Relaxed structures: Pm-3m PrMg(110) on Pm-3m SrTiO3(110)

1 cell of PrMg(110) on 1 of SrTiO3(110), with [001] along [001]; the film is strained by −0.2% and −0.2% in the plane and +0.2% along its normal. The learned potential PET-MAD placed the film on the substrate, for up to three pairs of terminations. DFT then relaxed up to 6 Å on each side of the interface, with the rest of the substrate held and the rest of the film rigid, and the same atoms of each slab alone.

The interface (5 Mg, 21 O, 5 Pr, 7 Sr and 7 Ti atoms), relaxed in r2SCAN+rVV10:
45
Lattice="3.902 0 0 0 5.5182 0 0 0 44.8" pbc="T T F"
O 1.954 4.438 6.609
O 0.002 2.602 7.515
Ti 1.952 3.034 7.638
Sr 0.001 0.075 7.691
O 1.952 1.203 8.928
O 1.95 3.964 9.188
Ti 1.953 0.065 10.415
O 0 5.502 10.423
Sr 0.001 2.793 10.462
O 1.951 1.38 11.808
O 1.951 4.139 11.808
Sr 0 0 13.188
O 0 2.759 13.188
Ti 1.951 2.759 13.188
O 1.951 1.38 14.567
O 1.951 4.139 14.567
O 0 0 15.947
Ti 1.951 0 15.947
Sr 0 2.759 15.947
O 1.951 1.38 17.326
O 1.951 4.139 17.326
Sr 0 0 18.706
O 0 2.759 18.706
Ti 1.951 2.759 18.706
O 1.951 4.163 20.111
O 1.951 1.429 20.175
Sr 0 2.756 21.399
Ti 1.951 5.509 21.443
O 0 0.01 21.52
O 1.951 4.077 22.881
O 1.951 1.271 23.04
Sr 0 5.472 24.091
Ti 1.951 2.751 24.207
O 0 2.697 24.382
O 1.951 4.016 25.776
Pr 0 2.928 26.864
Mg 1.951 0.085 27.095
Mg 1.952 3.202 29.824
Pr 0.001 0.421 29.903
Mg 1.952 0.346 32.676
Pr 0.001 3.105 32.676
Pr 0 0.348 35.481
Mg 1.955 3.108 35.51
Mg 1.95 0.338 38.21
Pr 0 3.097 38.231

The strained slab of Pm-3m PrMg(110) alone (5 Mg and 5 Pr atoms), relaxed in r2SCAN+rVV10:
10
Lattice="3.902 0 0 0 5.5182 0 0 0 25.6" pbc="T T F"
Mg 1.955 0.03 7.2
Pr 0.004 2.789 7.422
Pr 0.004 0.032 9.98
Mg 1.955 2.791 10.08
Mg 1.955 0.032 12.801
Pr 0.004 2.791 12.801
Pr 0.003 0.035 15.606
Mg 1.958 2.795 15.635
Mg 1.954 0.025 18.334
Pr 0.003 2.784 18.355
